Relaxed surfaces of Ba3Ge5 (Cmcm)

Miller indices refer to the conventional cell with roughly a = 10.4 Å, b = 8.7 Å, c = 10.4 Å. A slab's termination, or an adsorbate's site, needn't be the most stable one. Unless it was free, the lattice is the bulk crystal's, which may come from another functional.

A (111) slab (12 Ba and 20 Ge atoms), relaxed in r2SCAN:
32
Lattice="6.7604 0 0 1.1803 12.3374 0 0 0 25.9377" pbc="T T F"
Ba 4.806 3.446 8.189
Ba 1.096 6.341 8.674
Ge 1.417 2.881 8.809
Ge 6.711 0.692 8.87
Ba 4.432 12.003 8.99
Ge 3.229 8.858 9.16
Ge 4.451 6.5 9.41
Ge 5.774 8.748 9.482
Ge 6.755 3.831 10.888
Ge 1.184 1.438 11.03
Ge 5.339 1.548 10.97
Ge 2.957 7.411 11.336
Ba 1.114 10.56 11.287
Ge 4.396 9.614 11.453
Ba 3.264 4.1 11.835
Ba 6.413 6.768 12.479
Ba 4.747 12.287 13.458
Ba 6.716 2.618 14.103
Ge 6.764 9.44 14.484
Ge 1.443 11.644 14.602
Ba 3.286 8.494 14.651
Ge 2.035 5.279 14.908
Ge 3.225 2.886 15.049
Ge 4.641 5.169 14.968
Ge 5.529 0.217 16.527
Ge 5.386 10.307 16.455
Ge 1.171 10.196 16.778
Ba 6.728 7.052 16.948
Ge 1.802 3.836 17.129
Ge 3.269 6.025 17.068
Ba 2.124 0.377 17.264
Ba 5.174 3.271 17.749

A (111) slab with Ba2Ge6 beyond the crystal's formula (32 Ba and 56 Ge atoms), relaxed in r2SCAN:
88
Lattice="6.7604 0 0 2.3607 24.6748 0 0 0 31.5423" pbc="T T F"
Ba 4.744 3.553 8.161
Ba 1.068 6.484 8.605
Ge 6.6 0.774 8.848
Ge 1.344 2.959 8.77
Ba 5.468 24.435 8.946
Ge 3.225 9.013 9.114
Ba 4.523 12.188 9.119
Ge 7.901 13.889 9.12
Ge 4.208 21.379 9.231
Ge 4.412 6.667 9.307
Ge 5.768 8.917 9.441
Ge 6.387 20.359 9.703
Ge 7.911 15.863 10.726
Ge 6.704 3.909 10.85
Ge 5.256 1.629 10.943
Ge 1.099 1.514 10.998
Ba 8.922 22.942 11.232
Ge 2.942 7.527 11.277
Ge 2.428 13.73 11.347
Ge 4.323 19.874 11.253
Ba 1.13 10.584 11.384
Ge 6.653 13.729 11.351
Ge 5.524 22.093 11.423
Ge 4.448 9.704 11.472
Ba 4.519 16.456 11.738
Ba 3.219 4.197 11.753
Ba 7.766 19.056 12.325
Ba 6.404 6.845 12.437
Ba 5.858 24.658 13.493
Ba 4.703 12.23 13.651
Ba 6.655 2.644 14.069
Ba 7.909 14.911 14.241
Ba 3.287 8.495 14.579
Ge 6.732 9.428 14.557
Ba 4.456 20.833 14.566
Ge 7.898 21.759 14.561
Ge 2.576 23.934 14.561
Ge 1.982 5.339 14.712
Ge 1.475 11.542 14.679
Ge 3.217 17.633 14.798
Ge 4.605 5.197 14.907
Ge 3.225 2.981 14.956
Ge 5.833 17.503 14.953
Ge 4.497 15.251 15.085
Ge 5.483 0.212 16.457
Ge 5.375 10.266 16.635
Ge 6.755 12.482 16.586
Ge 6.507 22.634 16.59
Ge 2.363 22.505 16.744
Ge 1.238 10.124 16.83
Ge 1.745 3.921 16.864
Ge 3.248 6.035 16.986
Ba 6.693 6.968 16.963
Ge 3.004 16.204 16.982
Ge 4.443 18.379 16.982
Ba 7.884 19.305 16.976
Ba 2.07 0.552 17.301
Ba 3.325 12.819 17.473
Ba 5.276 3.233 17.891
Ba 6.482 15.48 18.05
Ba 3.575 8.618 19.105
Ba 4.575 21.082 19.217
Ba 6.761 11.265 19.79
Ba 7.822 23.682 19.805
Ge 5.532 5.759 20.07
Ge 6.816 18.044 20.12
Ge 0.791 1.733 20.195
Ge 3.326 1.734 20.191
Ba 2.09 4.879 20.159
Ge 7.038 7.936 20.266
Ba 3.418 17.196 20.31
Ge 8.017 20.263 20.289
Ge 2.12 13.949 20.545
Ge 4.724 13.834 20.599
Ge 3.276 11.554 20.693
Ge 4.43 24.275 20.816
Ge 5.954 19.779 21.84
Ge 4.212 6.546 22.101
Ge 5.568 8.796 22.236
Ge 8.132 18.758 22.312
Ge 2.079 1.574 22.423
Ba 5.457 3.275 22.423
Ge 6.755 6.45 22.428
Ba 6.872 15.703 22.596
Ge 3.379 14.689 22.695
Ge 1.875 12.504 22.772
Ba 2.152 8.978 22.937
Ba 5.236 11.91 23.381

A (111) slab with Ba2 beyond the crystal's formula (26 Ba and 40 Ge atoms), relaxed in r2SCAN:
66
Lattice="12.3937 0 0 -1.2877 13.4594 0 0 0 28.0805" pbc="T T F"
Ba 0.237 12.623 8.198
Ba 6.867 1.4 9.209
Ba 6.274 8.159 9.267
Ba 9.476 5.395 9.723
Ba 8.654 12.11 9.781
Ge 2.958 12.798 9.834
Ge 6.077 4.763 9.92
Ge 5.258 11.502 9.853
Ge 3.751 6.041 9.993
Ba 3.084 2.7 10.131
Ge -0.231 3.509 10.179
Ba 2.429 9.319 10.163
Ge -0.885 10.261 10.172
Ge 9.973 2.096 10.402
Ge 9.313 8.806 10.439
Ge -0.049 0.942 10.451
Ge -0.699 7.733 10.492
Ge 6.897 6.267 11.973
Ge 6.133 12.99 11.977
Ge 5.037 0.707 12.059
Ge 4.622 4.882 12.148
Ge 4.473 7.462 12.095
Ge 3.977 11.583 12.154
Ge 10.757 3.65 12.394
Ba 1.265 5.786 12.365
Ge 10.094 10.386 12.359
Ge 0.646 2.382 12.499
Ge 0.016 9.115 12.542
Ba 0.65 12.502 12.465
Ba 7.428 3.007 12.86
Ba 6.821 9.767 12.889
Ba 10.386 0.153 13.498
Ba 9.784 6.867 13.53
Ba 3.297 2.362 14.55
Ba 2.695 9.076 14.583
Ba 5.652 6.221 15.221
Ba 4.972 12.921 15.191
Ge 0.671 0.113 15.539
Ge 0.041 6.846 15.581
Ba 11.143 10.186 15.615
Ba 11.816 3.442 15.716
Ge 2.324 5.579 15.687
Ge 1.699 12.302 15.722
Ge 8.458 4.346 15.932
Ge 7.816 11.105 15.926
Ge 8.608 1.766 15.986
Ge 8.044 8.522 16.021
Ge 6.184 2.962 16.108
Ge 5.661 9.698 16.104
Ge 3.767 0.422 17.641
Ge 1.386 1.496 17.589
Ge 0.736 8.286 17.63
Ge 3.108 7.132 17.679
Ge 0.918 5.719 17.902
Ba 9.997 6.528 17.95
Ge 0.285 12.427 17.909
Ba 9.364 13.368 17.917
Ge 9.33 3.187 18.087
Ge 7.004 4.466 18.16
Ge 8.835 9.89 18.247
Ge 6.535 11.186 18.228
Ba 3.14 10.577 18.299
Ba 3.604 3.833 18.357
Ba 6.807 1.07 18.814
Ba 6.214 7.829 18.872
Ba -0.838 10.065 19.882

A (111) slab with BaGe5 beyond the crystal's formula (22 Ba and 40 Ge atoms), relaxed in r2SCAN:
62
Lattice="12.3937 0 0 -1.2877 13.4594 0 0 0 25.9377" pbc="T T F"
Ba 2.591 8.989 8.238
Ba 5.743 6.18 8.672
Ba 5.025 13.037 8.679
Ge 2.34 5.653 8.944
Ge 1.638 12.201 8.943
Ge 0.72 0.018 8.969
Ba 11.904 3.421 8.989
Ge 0.013 6.859 8.96
Ba 11.038 10.143 9
Ge 8.518 4.336 9.124
Ge 7.816 11.089 9.133
Ge 8.639 1.79 9.443
Ge 6.291 2.945 9.446
Ge 5.585 9.664 9.399
Ge 7.931 8.531 9.456
Ge 3.732 0.316 10.816
Ge 1.408 1.448 10.988
Ge 3.141 7.134 10.971
Ge 0.721 8.286 11.042
Ge 0.876 5.679 11.115
Ge 0.217 12.308 11.159
Ge 7.082 4.506 11.345
Ba 9.937 6.607 11.295
Ge 6.369 11.233 11.322
Ba 9.317 13.334 11.292
Ge 9.388 3.221 11.404
Ge 8.675 9.981 11.435
Ba 3.737 3.792 11.63
Ba 3.105 10.556 11.844
Ba 6.745 0.988 12.451
Ba 6.051 7.714 12.46
Ba 12.048 3.18 13.478
Ba 11.354 9.907 13.487
Ba 2.601 0.339 14.094
Ba 1.969 7.103 14.308
Ge 9.425 0.913 14.503
Ge 8.711 7.673 14.534
Ba 8.162 4.287 14.643
Ge 11.017 6.388 14.593
Ba 7.494 11.02 14.646
Ge 10.442 13.121 14.615
Ge 4.829 5.215 14.823
Ge 4.201 12.046 14.779
Ge 4.984 2.608 14.896
Ge 4.297 9.447 14.95
Ge 2.564 3.76 14.966
Ge 1.973 10.579 15.122
Ge 0.12 1.23 16.539
Ge 10.169 2.363 16.481
Ge -0.586 7.95 16.491
Ge 9.461 9.104 16.495
Ge 9.582 6.558 16.814
Ge 8.995 13.265 16.805
Ba 7.062 0.751 16.938
Ba 6.195 7.473 16.948
Ge 5.692 4.036 16.977
Ge 3.366 5.241 16.994
Ge 4.985 10.876 16.969
Ge 2.78 12.152 16.994
Ba -0.038 4.714 17.266
Ba -0.607 11.317 17.259
Ba 3.115 1.905 17.7

A (111) slab with Ba2 beyond the crystal's formula (14 Ba and 20 Ge atoms), relaxed in r2SCAN:
34
Lattice="6.7604 0 0 1.1803 12.3374 0 0 0 28.0805" pbc="T T F"
Ba 0.977 1.564 8.15
Ba 6.007 6.953 9.202
Ba 2.288 9.818 9.762
Ge 1.044 4.218 9.921
Ge 2.565 6.412 9.916
Ge 3.222 0.113 10.135
Ba 4.401 3.371 10.208
Ge 5.79 0.093 10.411
Ge 5.631 10.15 10.355
Ge 1.173 7.392 11.984
Ge 6.523 5.1 12.097
Ge 2.343 5.094 12.202
Ge 4.157 11.069 12.344
Ge 4.474 0.88 12.519
Ba 1.134 1.837 12.465
Ba 4.468 7.7 12.854
Ba 7.609 10.381 13.491
Ba 4.731 3.519 14.59
Ba 1.112 6.2 15.226
Ge 6.686 0.683 15.561
Ba 4.446 12.063 15.616
Ge 1.423 2.831 15.737
Ge 3.237 8.807 15.879
Ge 5.817 8.8 15.983
Ge 4.407 6.508 16.097
Ge 5.37 1.469 17.67
Ge 6.71 3.75 17.726
Ge 1.177 1.45 17.946
Ba 1.179 10.529 17.872
Ge 3.015 7.488 18.165
Ge 4.536 9.683 18.159
Ba 3.292 4.082 18.318
Ba 6.333 6.947 18.879
Ba 4.603 12.336 19.93

A (111) slab with BaGe5 beyond the crystal's formula (22 Ba and 40 Ge atoms), relaxed in r2SCAN:
62
Lattice="12.3937 0 0 -1.2877 13.4594 0 0 0 25.9377" pbc="T T F"
Ba 3.294 2.355 8.143
Ba 2.281 9.127 8.233
Ba 5.734 6.203 8.667
Ba 5.171 12.966 8.725
Ge 0.771 0.189 8.849
Ge 2.378 5.595 8.821
Ge 0.043 6.718 8.928
Ge 1.849 12.494 8.853
Ba 11.738 3.411 8.981
Ge 8.536 4.354 9.21
Ge 7.837 11.005 9.193
Ge 6.211 2.859 9.51
Ge 5.415 9.571 9.498
Ge 8.612 1.821 9.571
Ge 7.74 8.523 9.553
Ge 3.169 7.138 10.844
Ge 3.899 0.45 10.873
Ge 0.262 12.353 10.888
Ge 1.488 1.562 10.956
Ge 0.752 8.191 10.995
Ge 0.923 5.599 11.051
Ba 9.981 6.694 11.183
Ba 9.404 13.254 11.173
Ge 7.032 4.5 11.342
Ge 6.301 11.163 11.352
Ge 9.38 3.329 11.477
Ge 8.56 9.991 11.478
Ba 3.781 3.889 11.858
Ba 3.052 10.615 11.879
Ba 6.003 7.713 12.539
Ba 6.743 1.002 12.566
Ba -0.298 3.181 13.399
Ba 11.356 9.892 13.372
Ba 2.653 0.279 14.058
Ba 1.925 7.006 14.08
Ge 9.539 0.904 14.46
Ge 8.719 7.565 14.461
Ge 11.067 6.395 14.596
Ge 10.51 13.19 14.586
Ba 8.118 4.201 14.754
Ba 7.408 11.1 14.764
Ge 4.954 2.703 14.942
Ge 4.782 5.296 14.887
Ge 4.217 9.333 14.981
Ge 4.156 12.001 15.05
Ge 2.536 3.756 15.093
Ge 1.807 10.445 15.065
Ge 0.291 1.323 16.439
Ge 10.359 2.371 16.385
Ge -0.506 8.036 16.428
Ge 9.488 9.073 16.367
Ge 9.563 6.54 16.728
Ge 8.974 13.349 16.744
Ge 5.662 4.177 17.01
Ba 6.362 7.483 16.957
Ge 3.328 5.299 17.117
Ge 4.935 10.705 17.089
Ge 2.569 11.86 17.085
Ba -0.753 11.388 17.213
Ba -0.029 4.691 17.271
Ba 3.425 1.767 17.705
Ba 2.412 8.539 17.794

A (111) slab with BaGe5 beyond the crystal's formula (10 Ba and 20 Ge atoms), relaxed in r2SCAN:
30
Lattice="6.7604 0 0 1.1803 12.3374 0 0 0 24.6464" pbc="T T F"
Ba 2.255 9.795 8.018
Ba 4.517 3.392 8.341
Ge 3.248 0.121 8.431
Ge 1.197 4.281 8.422
Ge 2.601 6.387 8.389
Ge 5.803 0.006 8.759
Ge 5.591 10.135 8.78
Ge 1.179 7.323 10.301
Ge 6.642 5.105 10.45
Ge 2.474 4.982 10.596
Ge 4.461 0.887 10.733
Ba 1.142 1.77 10.659
Ge 4.118 11.071 10.677
Ba 4.543 7.683 10.979
Ba 7.601 10.406 11.791
Ba 4.74 3.494 12.855
Ba 1.037 6.217 13.667
Ge 6.699 0.676 13.913
Ge 1.462 2.829 13.969
Ba 4.438 12.13 13.988
Ge 3.106 8.918 14.05
Ge 5.699 8.795 14.197
Ge 4.401 6.577 14.346
Ge 5.357 1.557 15.888
Ge 6.75 3.766 15.866
Ge 1.152 1.442 16.215
Ge 4.383 9.62 16.225
Ge 2.979 7.513 16.258
Ba 1.064 10.509 16.305
Ba 3.325 4.105 16.628

A (111) slab with Ba6 beyond the crystal's formula (30 Ba and 40 Ge atoms), relaxed in r2SCAN:
70
Lattice="12.3937 0 0 -1.2877 13.4594 0 0 0 29.3718" pbc="T T F"
Ba 11.249 2.216 7.966
Ba 1.008 6.032 8.765
Ba 0.419 12.469 8.759
Ba 6.876 1.408 9.838
Ba 6.233 8.137 9.833
Ba 9.37 5.394 10.4
Ba 8.705 12.104 10.4
Ge 6 4.789 10.567
Ge 3.681 6.102 10.574
Ge 5.351 11.508 10.569
Ge 3.039 12.806 10.558
Ba 3.128 2.68 10.778
Ge -0.178 3.604 10.821
Ge 0.039 0.98 10.884
Ba 2.498 9.392 10.892
Ge -0.853 10.256 10.851
Ge 9.982 2.096 11.017
Ge -0.666 7.695 11.118
Ge 9.348 8.818 11.055
Ge 6.838 6.271 12.628
Ge 6.182 12.991 12.648
Ge 5.073 0.729 12.729
Ge 4.425 7.442 12.741
Ge 4.655 4.871 12.839
Ge 4 11.615 12.842
Ge 10.789 3.666 13.016
Ge 10.118 10.385 13.033
Ge 0.667 2.361 13.103
Ba 1.307 5.78 13.111
Ba 0.635 12.533 13.079
Ge 0.014 9.117 13.176
Ba 7.466 3.017 13.506
Ba 6.8 9.741 13.512
Ba 10.417 0.171 14.111
Ba 9.779 6.858 14.169
Ba 3.302 2.37 15.203
Ba 2.664 9.057 15.261
Ba 5.615 6.211 15.866
Ba 4.993 12.946 15.86
Ge 0.673 0.112 16.196
Ba 11.774 3.448 16.261
Ge 0.02 6.868 16.269
Ba 11.158 10.155 16.292
Ge 1.675 12.303 16.339
Ge 2.292 5.562 16.356
Ge 8.426 4.358 16.533
Ge 7.793 11.073 16.53
Ge 8.656 1.786 16.631
Ge 8.007 8.5 16.643
Ge 6.242 2.958 16.744
Ge 5.611 9.697 16.724
Ge 3.733 0.411 18.317
Ge 1.353 1.533 18.254
Ge 3.099 7.133 18.354
Ge 0.648 8.248 18.488
Ge 0.252 12.432 18.521
Ba 9.295 13.296 18.479
Ge 0.865 5.625 18.55
Ba 9.953 6.549 18.594
Ge 9.4 3.127 18.798
Ge 7.08 4.44 18.805
Ge 8.754 9.881 18.814
Ge 6.442 11.179 18.802
Ba 3.711 3.835 18.972
Ba 3.088 10.584 18.972
Ba 6.848 1.091 19.539
Ba 6.205 7.821 19.534
Ba 12.073 3.197 20.606
Ba 11.375 10.219 20.612
Ba 1.831 7.012 21.406

A (111) slab (12 Ba and 20 Ge atoms), relaxed in RPBE:
32
Lattice="6.8731 0 0 1.2398 12.5497 0 0 0 26.0977" pbc="T T F"
Ba 4.868 3.523 8.201
Ba 1.109 6.464 8.703
Ge 1.389 2.96 8.802
Ge 6.775 0.718 8.862
Ba 4.487 12.237 9.032
Ge 3.266 9.033 9.168
Ge 4.513 6.625 9.436
Ge 5.863 8.923 9.498
Ge 6.812 3.949 10.938
Ge 5.359 1.594 11.007
Ge 1.14 1.501 11.074
Ba 1.119 10.772 11.335
Ge 2.975 7.563 11.398
Ge 4.453 9.81 11.514
Ba 3.262 4.193 11.901
Ba 6.472 6.913 12.549
Ba 4.795 12.527 13.548
Ba 6.764 2.698 14.196
Ge 6.813 9.631 14.583
Ge 1.418 11.877 14.7
Ba 3.275 8.668 14.762
Ge 2.013 5.39 15.023
Ge 4.668 5.297 15.091
Ge 3.215 2.941 15.159
Ge 5.404 10.517 16.6
Ge 5.514 0.265 16.662
Ge 1.128 10.408 16.93
Ba 6.78 7.203 17.066
Ge 3.252 6.172 17.235
Ge 1.764 3.931 17.295
Ba 2.045 0.427 17.394
Ba 5.158 3.368 17.897

A (111) slab with N added as an adsorbate (12 Ba, 20 Ge and 1 N atoms), relaxed in RPBE with the first 21 atoms held:
33
Lattice="6.8731 0 0 1.2398 12.5497 0 0 0 26.0977" pbc="T T F"
Ba 4.868 3.523 6.951
Ba 1.109 6.464 7.453
Ge 6.775 0.718 7.612
Ge 1.389 2.96 7.552
Ba 4.487 12.237 7.782
Ge 3.266 9.033 7.918
Ge 4.513 6.625 8.186
Ge 5.863 8.923 8.248
Ge 6.812 3.949 9.688
Ge 1.14 1.501 9.824
Ge 5.359 1.594 9.757
Ge 2.975 7.563 10.148
Ba 1.119 10.772 10.085
Ge 4.453 9.81 10.264
Ba 3.262 4.193 10.651
Ba 6.472 6.913 11.299
Ba 4.795 12.527 12.298
Ba 6.764 2.698 12.946
Ge 6.813 9.631 13.333
Ge 1.418 11.877 13.45
Ba 3.275 8.668 13.512
Ge 2.05 5.399 13.718
Ge 4.676 5.252 13.88
Ge 3.223 2.98 13.956
Ge 5.5 0.266 15.442
Ge 5.404 10.529 15.367
Ge 1.111 10.411 15.701
Ba 6.879 7.178 15.858
Ge 1.622 3.933 16.029
Ge 3.364 6.391 15.989
Ba 2.017 0.363 16.166
Ba 4.921 3.475 16.811
N 2.839 4.943 17.115

A (111) slab with N added as an adsorbate (12 Ba, 20 Ge and 1 N atoms), relaxed in RPBE with the first 21 atoms held:
33
Lattice="6.8731 0 0 1.2398 12.5497 0 0 0 26.0977" pbc="T T F"
Ba 4.868 3.523 6.951
Ba 1.109 6.464 7.453
Ge 6.775 0.718 7.612
Ge 1.389 2.96 7.552
Ba 4.487 12.237 7.782
Ge 3.266 9.033 7.918
Ge 4.513 6.625 8.186
Ge 5.863 8.923 8.248
Ge 6.812 3.949 9.688
Ge 1.14 1.501 9.824
Ge 5.359 1.594 9.757
Ge 2.975 7.563 10.148
Ba 1.119 10.772 10.085
Ge 4.453 9.81 10.264
Ba 3.262 4.193 10.651
Ba 6.472 6.913 11.299
Ba 4.795 12.527 12.298
Ba 6.764 2.698 12.946
Ge 6.813 9.631 13.333
Ge 1.418 11.877 13.45
Ba 3.275 8.668 13.512
Ge 2.034 5.346 13.731
Ge 3.234 2.93 13.85
Ge 4.583 5.225 13.896
Ge 5.417 10.579 15.331
Ge 5.546 0.273 15.4
Ge 1.12 10.418 15.702
Ge 3.216 6.244 15.91
Ba 2.038 0.493 16.123
Ba 6.749 7.03 16.08
Ge 1.724 4.113 16.764
Ba 4.975 3.347 16.964
N 6.955 4.751 17.142

A (111) slab with N added as an adsorbate (12 Ba, 20 Ge and 1 N atoms), relaxed in RPBE with the first 21 atoms held:
33
Lattice="6.8731 0 0 1.2398 12.5497 0 0 0 26.0977" pbc="T T F"
Ba 4.868 3.523 6.951
Ba 1.109 6.464 7.453
Ge 6.775 0.718 7.612
Ge 1.389 2.96 7.552
Ba 4.487 12.237 7.782
Ge 3.266 9.033 7.918
Ge 4.513 6.625 8.186
Ge 5.863 8.923 8.248
Ge 6.812 3.949 9.688
Ge 1.14 1.501 9.824
Ge 5.359 1.594 9.757
Ge 2.975 7.563 10.148
Ba 1.119 10.772 10.085
Ge 4.453 9.81 10.264
Ba 3.262 4.193 10.651
Ba 6.472 6.913 11.299
Ba 4.795 12.527 12.298
Ba 6.764 2.698 12.946
Ge 6.813 9.631 13.333
Ge 1.418 11.877 13.45
Ba 3.275 8.668 13.512
Ge 2.009 5.412 13.758
Ge 4.678 5.368 13.795
Ge 3.255 3.038 13.94
N 5.026 12.16 15.072
Ge 5.504 0.374 15.362
Ge 5.384 10.324 15.473
Ge 1.156 10.416 15.642
Ba 6.777 7.251 15.824
Ge 1.712 3.988 16.043
Ge 3.215 6.207 15.997
Ba 1.832 0.493 16.323
Ba 5.123 3.529 16.664
